Relaxed surfaces of Tm3BO6 (Cmc21)

Miller indices refer to the conventional cell with roughly a = 8.4 Å, b = 10.5 Å, c = 5.1 Å. A slab's termination, or an adsorbate's site, needn't be the most stable one. Unless it was free, the lattice is the bulk crystal's, which may come from another functional.

A (021) slab (6 B, 36 O and 18 Tm atoms), relaxed in r2SCAN with the first 24 atoms held:
60
Lattice="8.4974 0 0 -4.2146 7.3786 0 0 0 26.2477" pbc="T T F"
O 5.391 1.803 11.26
O -1.117 3.997 11.319
O 0.258 6.366 11.319
Tm 1.042 4.328 11.377
B 8.288 0.122 11.671
O 1.189 0.694 11.656
O 3.213 3.067 11.656
Tm -1.866 6.015 11.673
O 4.269 6.002 11.656
O 7.483 0.589 12.85
Tm 5.244 0.009 13.062
Tm 6.876 2.82 13.062
Tm 2.294 1.721 13.311
Tm 3.926 4.533 13.311
O 0.553 3.227 13.409
O -2.421 4.755 13.368
O 1.755 5.298 13.409
O -1.047 7.123 13.368
O 4.703 2.203 13.983
B 1.186 4.244 14.331
O 2.39 3.545 14.929
O 1.471 0.729 14.988
O 4.379 5.74 14.988
Tm -1.96 6.07 15.046
O 1.975 2.171 7.57
O 3.377 4.586 7.57
Tm 4.044 2.585 7.832
Tm 1.212 4.229 7.972
O -1.277 4.326 8.122
O -0.107 6.342 8.122
O 5.875 1.522 8.185
B -1.239 5.651 8.446
O -2.288 6.26 9.208
Tm 1.482 1.14 9.382
Tm 4.028 5.526 9.382
Tm 5.335 0.009 9.614
Tm 6.921 2.741 9.614
O 0.616 3.027 9.654
O 1.96 5.343 9.654
O 3.536 1.505 9.789
O 4.73 3.561 9.789
O 7.745 0.437 10.221
B 4.195 2.497 10.702
O 0.197 4.818 15.335
O 5.499 0.345 15.367
B 5.278 1.869 15.356
O 6.711 2.432 15.367
Tm 7.826 0.389 15.597
O 4.44 2.355 16.433
Tm 2.25 1.808 16.682
Tm 3.829 4.528 16.682
Tm -0.529 3.433 16.992
Tm 1.04 6.135 16.992
O -2.448 4.966 17.128
O -1.244 7.041 17.128
O 0.201 1.548 17.19
O 3.038 6.437 17.19
O 1.783 3.897 17.382
B -1.495 5.8 17.699
O -0.484 5.213 18.388

A (110) slab (4 B, 24 O and 12 Tm atoms), relaxed in r2SCAN with the first 16 atoms held:
40
Lattice="5.0503 0 0 0 6.8338 0 0 0 27.8235" pbc="T T F"
O 4.161 1.686 11.551
O 1.635 1.93 11.746
Tm 2.795 0.113 11.922
O 1.511 5.112 12.536
B 0.015 5.217 12.62
O 4.421 3.955 13.144
Tm 0.27 1.916 13.362
O 4.543 6.329 13.508
O 2.018 0.505 14.315
Tm 2.795 4.918 14.461
O 1.896 2.879 14.68
B 2.54 1.616 15.203
O 4.036 1.722 15.287
Tm 0.27 6.72 15.902
O 4.161 4.903 16.077
O 1.635 5.148 16.272
Tm 2.583 3.421 7.926
O 2.146 5.607 7.873
O 1.991 1.343 8.056
B 2.569 0.064 8.575
O 4.004 0.164 8.829
O 4.187 3.428 9.131
Tm 0.291 5.35 9.285
O 1.587 3.604 9.688
Tm 0.471 1.705 9.817
O 1.808 6.732 9.975
Tm 3.026 3.516 11.291
O 4.412 5.409 11.283
O 1.887 1.425 16.54
Tm 0.501 3.318 16.533
O 4.333 0.102 17.848
Tm 2.996 5.129 18.007
O 4.112 3.229 18.136
Tm 2.816 1.484 18.538
O 1.662 3.406 18.693
O 1.479 6.67 18.995
B 0.044 6.769 19.248
O 4.516 5.49 19.768
Tm 0.057 3.413 19.898
O 4.671 1.226 19.95

A (021) slab (6 B, 36 O and 18 Tm atoms), relaxed in r2SCAN with the first 22 atoms held:
60
Lattice="8.4974 0 0 -4.2146 7.3786 0 0 0 25.9589" pbc="T T F"
O -2.006 6.097 10.971
B 7.189 0.76 11.319
O 8.393 0.061 11.917
O 1.885 2.255 11.976
Tm 4.043 2.585 12.034
O 3.259 4.624 11.976
O 6.215 1.325 12.313
O -1.226 4.26 12.313
Tm 1.136 4.273 12.33
B -1.423 5.758 12.328
O -0.024 6.331 12.313
O -2.227 6.225 13.507
Tm 1.38 1.078 13.719
Tm 4.031 5.645 13.719
Tm -1.57 2.791 13.968
O 0.58 3.012 14.026
O 1.955 5.381 14.026
Tm 1.081 7.358 13.968
O 3.555 1.485 14.066
O 4.757 3.556 14.066
O 7.704 0.46 14.64
B 4.187 2.502 14.988
O 4.997 0.463 8.205
O 6.359 2.81 8.205
O -1.38 5.733 8.324
B -2.457 6.359 8.302
Tm 6.977 0.883 8.428
O -3.555 6.996 8.471
Tm 4.194 2.498 8.642
O 1.749 2.557 8.779
O 2.93 4.592 8.779
B 1.789 3.894 9.11
O 0.77 4.485 9.887
Tm -1.446 3.835 10.044
Tm 0.236 6.732 10.044
O 3.603 1.262 10.281
O -0.734 1.782 10.348
O 4.973 3.624 10.281
O 2.371 7.132 10.348
Tm 1.443 1.057 10.436
Tm 4.08 5.602 10.436
O 5.404 1.795 15.472
O -1.167 3.993 15.676
O 0.236 6.412 15.676
O 1.253 0.646 15.911
O 3.189 3.081 15.891
Tm 1.042 4.328 15.906
O 4.343 5.97 15.911
B 8.286 0.123 15.989
Tm -1.878 6.022 16.316
O 7.451 0.607 17.033
Tm -1.567 2.815 17.405
Tm 1.061 7.343 17.405
Tm 2.383 1.718 17.532
Tm 3.973 4.457 17.532
O 0.589 2.938 17.567
O 2.024 5.41 17.567
O -2.496 4.711 17.861
O -1.045 7.209 17.861
O 4.53 2.303 18.059

A (111) slab (6 B, 36 O and 18 Tm atoms), relaxed in r2SCAN with the first 20 atoms held:
60
Lattice="6.8338 0 0 1.5083 8.3625 0 0 0 26.8446" pbc="T T F"
Tm 6.426 5.914 11.675
O 6.62 3.603 11.814
O 6.412 8.026 11.788
O 3.23 7.321 12.166
O 3.439 3.049 12.391
Tm 3.296 0.881 12.62
Tm 6.72 0.224 12.818
Tm 1.622 3.889 13.209
O 7.837 6.209 13.644
O 5.148 1.344 13.683
O 1.384 1.723 13.722
Tm 5.046 3.52 13.788
O 5.463 5.845 13.767
Tm 3.424 6.562 14.352
O 3.194 4.419 14.521
B 6.726 5.817 14.597
O 2.879 0.232 14.852
O 6.958 4.354 14.897
B 1.616 1.038 15.049
O 0.505 0.015 15.169
O 6.454 4.829 7.59
Tm 5.493 3.039 7.779
O 6.434 1.139 8.052
O 4.845 8.252 8.217
O 3.529 4.333 8.259
Tm 4.834 6.176 8.624
Tm 1.354 5.223 8.826
Tm 1.517 0.758 9.14
O 6.714 6.559 9.594
O 2.807 6.985 9.65
Tm 5.005 0.417 9.664
O 1.058 3.214 9.695
O 5.43 2.894 9.853
O 3.163 1.349 10.423
Tm 3.382 3.515 10.378
B 6.749 2.765 10.606
O 4.399 5.615 10.803
O 6.945 1.321 10.882
B 3.106 6.357 11.009
O 2.026 5.31 11.168
Tm 4.953 0.553 15.622
O 4.904 2.689 15.825
O 6.643 6.646 15.847
O 1.69 1.96 16.217
O 3.434 6.129 16.428
Tm 3.387 3.93 16.699
Tm 6.603 3.349 16.913
Tm 1.66 6.848 17.356
O 6.301 0.781 17.6
O 3.946 0.55 17.716
O 5.138 4.532 17.765
O 1.455 4.727 17.82
Tm 4.968 6.571 17.89
B 5.198 0.21 18.225
Tm 1.841 1.17 18.277
B 1.651 3.645 18.703
O 3.212 7.484 18.683
O 2.887 3.081 18.756
O 6.84 7.369 18.838
O 0.578 2.853 18.963

A (221) slab (8 B, 48 O and 24 Tm atoms), relaxed in r2SCAN with the first 34 atoms held:
80
Lattice="6.8338 0 0 1.5083 12.1016 0 0 0 26.3018" pbc="T T F"
O 3.439 5.951 11.159
O 7.837 9.348 11.29
O 5.463 9.046 11.527
B 1.616 0.724 11.554
O 4.387 11.999 11.636
O 4.903 2.558 11.717
Tm 1.622 7.016 11.652
Tm 3.424 9.916 11.84
O 2.013 11.9 12.007
Tm 3.296 3.983 12.096
Tm 4.918 0.528 12.314
O 1.722 2.019 12.308
Tm 5.046 6.86 12.32
B 6.726 9.295 12.319
Tm 6.72 3.429 12.502
O 3.194 7.951 12.713
O 5.148 4.773 12.945
O 1.384 5.143 12.856
O 6.958 8.015 13.089
O 6.62 10.497 13.213
O 3.439 10.166 13.941
O 6.329 1.462 14.072
O 3.955 1.159 14.309
B 1.616 4.939 14.336
O 2.879 4.113 14.418
Tm 1.622 11.231 14.433
O 4.903 6.773 14.499
Tm 1.916 2.03 14.622
O 0.505 4.014 14.789
Tm 3.296 8.198 14.878
B 5.217 1.409 15.101
Tm 4.918 4.743 15.095
O 1.722 6.234 15.089
Tm 5.046 11.075 15.102
O 6.649 1.491 8.223
O 3.382 1.47 8.277
O 1.162 4.964 8.574
O 6.508 10.42 8.683
Tm 1.613 2.585 8.81
O 5.495 4.813 8.75
O 4.398 7.908 8.967
Tm 3.418 5.679 9.097
B 6.803 4.691 9.228
B 3.232 8.587 9.214
Tm 8.189 11.712 9.226
Tm 4.895 11.753 9.305
Tm 5.025 2.532 9.379
O 2.091 7.801 9.382
O 3.222 9.992 9.459
Tm 6.528 8.469 9.583
O 3.201 3.681 9.901
O 1.465 0.897 10.132
O 5.1 0.466 10.229
O 6.942 3.697 10.272
O 6.557 6.642 10.75
Tm 6.758 7.67 15.118
O 1.727 0.015 15.623
O 5.16 9.007 15.737
O 1.434 9.307 15.655
O 5.398 0.109 15.873
O 5.131 2.594 16.069
O 1.988 2.282 16.75
O 6.331 5.654 16.897
O 3.976 5.552 17.129
B 1.535 9.178 17.16
Tm 1.781 6.268 17.347
Tm 7.019 3.211 17.405
O 2.879 8.284 17.35
O 7.257 8.173 17.516
Tm 1.839 0.287 17.747
B 5.234 5.257 17.651
Tm 5.022 8.795 17.731
O 4.984 10.806 17.663
O 1.53 10.43 17.85
Tm 3.481 3.177 17.946
Tm 6.825 12.073 18.005
O 1.743 4.422 18.337
O 6.892 1.315 18.395
O 5.357 4.274 18.58
O 3.621 1.213 18.65

A (221) slab (16 B, 96 O and 48 Tm atoms), relaxed in r2SCAN with the first 68 atoms held:
160
Lattice="12.1952 0 0 -1.6903 13.5626 0 0 0 26.4264" pbc="T T F"
O 5.485 4.105 11.159
O 4.64 10.886 11.159
O 9.4 0.161 11.29
O 8.555 6.942 11.29
O 8.807 2.479 11.527
O 7.961 9.26 11.527
O 11.604 3.912 11.636
B 0.073 5.267 11.554
O 10.759 10.693 11.636
B -0.772 12.048 11.554
O 2.299 2.232 11.717
Tm 6.317 6.04 11.652
O 1.454 9.013 11.717
Tm 5.472 12.821 11.652
Tm 9.419 4.61 11.84
Tm 8.573 11.391 11.84
O 11.213 6.255 12.007
O 10.368 13.037 12.007
Tm 3.515 4.003 12.096
Tm 2.669 10.784 12.096
B 9.21 1.257 12.319
Tm 0.287 1.966 12.314
Tm 6.586 2.623 12.32
O 1.371 5.323 12.308
B 8.365 8.038 12.319
Tm -0.558 8.748 12.314
Tm 5.741 9.404 12.32
O 0.526 12.104 12.308
Tm 3.389 0.537 12.502
Tm 2.543 7.318 12.502
O 7.44 4.595 12.713
O 6.595 11.376 12.713
O 4.528 2.263 12.945
O 4.43 6.044 12.856
O 3.682 9.045 12.945
O 3.584 12.825 12.856
O 7.969 0.868 13.089
O 7.124 7.65 13.089
O 10.39 1.51 13.213
O 9.545 8.291 13.213
O 9.668 4.626 13.941
O 8.823 11.408 13.941
O 1.388 0.682 14.072
O 0.543 7.463 14.072
O 0.794 3 14.309
B 4.256 5.788 14.336
O -0.051 9.782 14.309
B 3.411 12.569 14.336
O 3.592 4.433 14.418
Tm 10.5 6.561 14.433
O 2.747 11.214 14.418
Tm 9.655 13.342 14.433
O 6.482 2.753 14.499
O 5.637 9.534 14.499
Tm 1.406 5.131 14.622
Tm 0.561 11.913 14.622
O 3.2 6.777 14.789
O 2.355 13.558 14.789
Tm 7.697 4.524 14.878
Tm 6.852 11.306 14.878
B 1.198 1.778 15.101
Tm 4.47 2.488 15.095
Tm 10.769 3.144 15.102
O 5.554 5.844 15.089
B 0.353 8.559 15.101
Tm 3.625 9.269 15.095
Tm 9.924 9.925 15.102
O 4.709 12.625 15.089
O 0.697 7.157 8.239
O 1.191 3.579 8.292
O 0.322 10.467 8.296
O 4.392 6.228 8.713
O 9.499 8.411 8.672
O 3.475 13.015 8.684
O 10.244 1.587 8.824
O 4.668 1.977 8.811
O 3.877 8.745 8.828
O 7.595 3.431 8.926
Tm 2.074 5.598 8.861
O 6.743 10.144 8.965
Tm 1.341 12.224 9.015
Tm 5.285 4.189 9.091
Tm 4.478 10.844 9.092
B 8.166 4.671 9.174
Tm 11.026 6.888 9.247
B 7.257 11.381 9.222
Tm 11.567 3.387 9.311
Tm 10.689 10.193 9.278
O 9.551 4.818 9.398
O 7.253 5.698 9.351
Tm 1.58 8.83 9.417
O 6.367 12.431 9.383
B 4.997 0.696 9.481
Tm 8.28 1.461 9.538
Tm 2.491 2.23 9.534
B 4.209 7.472 9.52
O 8.647 11.564 9.491
Tm 7.625 8.103 9.574
Tm 11.287 0.058 9.888
O 3.251 4.099 9.931
O 2.424 10.81 9.921
O -0.659 12.344 10.05
O 0.35 1.697 10.142
O 0.268 5.407 10.11
O -0.539 8.588 10.194
O 3.71 0.384 10.315
O 2.93 7.15 10.338
O 6.256 0.955 10.437
O 5.462 7.747 10.456
Tm 6.708 7.789 15.214
Tm 7.557 1.06 15.255
O 8.575 6.581 15.547
O -1.437 11.862 15.548
O -0.59 5.081 15.567
O 7.74 13.291 15.562
O 8.713 2.799 15.729
O 7.879 9.562 15.686
O -0.089 1.42 15.818
O -0.914 8.216 15.835
O 2.335 1.985 16.009
O 1.516 8.785 16.031
O 1.72 5.087 16.723
O 0.861 11.891 16.714
O 5.591 1.2 16.756
O 4.691 8.021 16.845
O 4.933 3.618 16.898
B 8.456 6.432 17.087
O 4.261 10.339 17.072
B 7.654 13.165 17.093
O 7.816 5.038 17.23
O 6.905 11.695 17.26
Tm 3.301 0.308 17.414
Tm 5.611 5.621 17.399
Tm 2.407 6.986 17.432
O 7.305 7.414 17.43
Tm 4.756 12.65 17.379
O 8.25 0.546 17.452
O 10.587 3.19 17.533
O 9.706 9.976 17.516
B 4.167 9.056 17.614
Tm -0.247 4.948 17.722
Tm 7.721 9.68 17.698
Tm -1.133 11.818 17.704
O 8.916 13.27 17.748
B 5.357 2.364 17.805
Tm 8.447 2.931 17.811
O 9.683 6.664 17.774
Tm -0.187 1.533 17.973
Tm 2.859 3.708 17.971
Tm -1.018 8.291 17.979
Tm 1.919 10.559 17.974
O 1.347 0.132 18.349
O 3.776 5.631 18.401
O 0.491 6.885 18.372
O 2.935 12.408 18.364
O 4.111 2.02 18.489
O 6.497 2.729 18.516
O 0.862 3.32 18.624
O 3.23 8.808 18.563
O -0.034 10.153 18.634
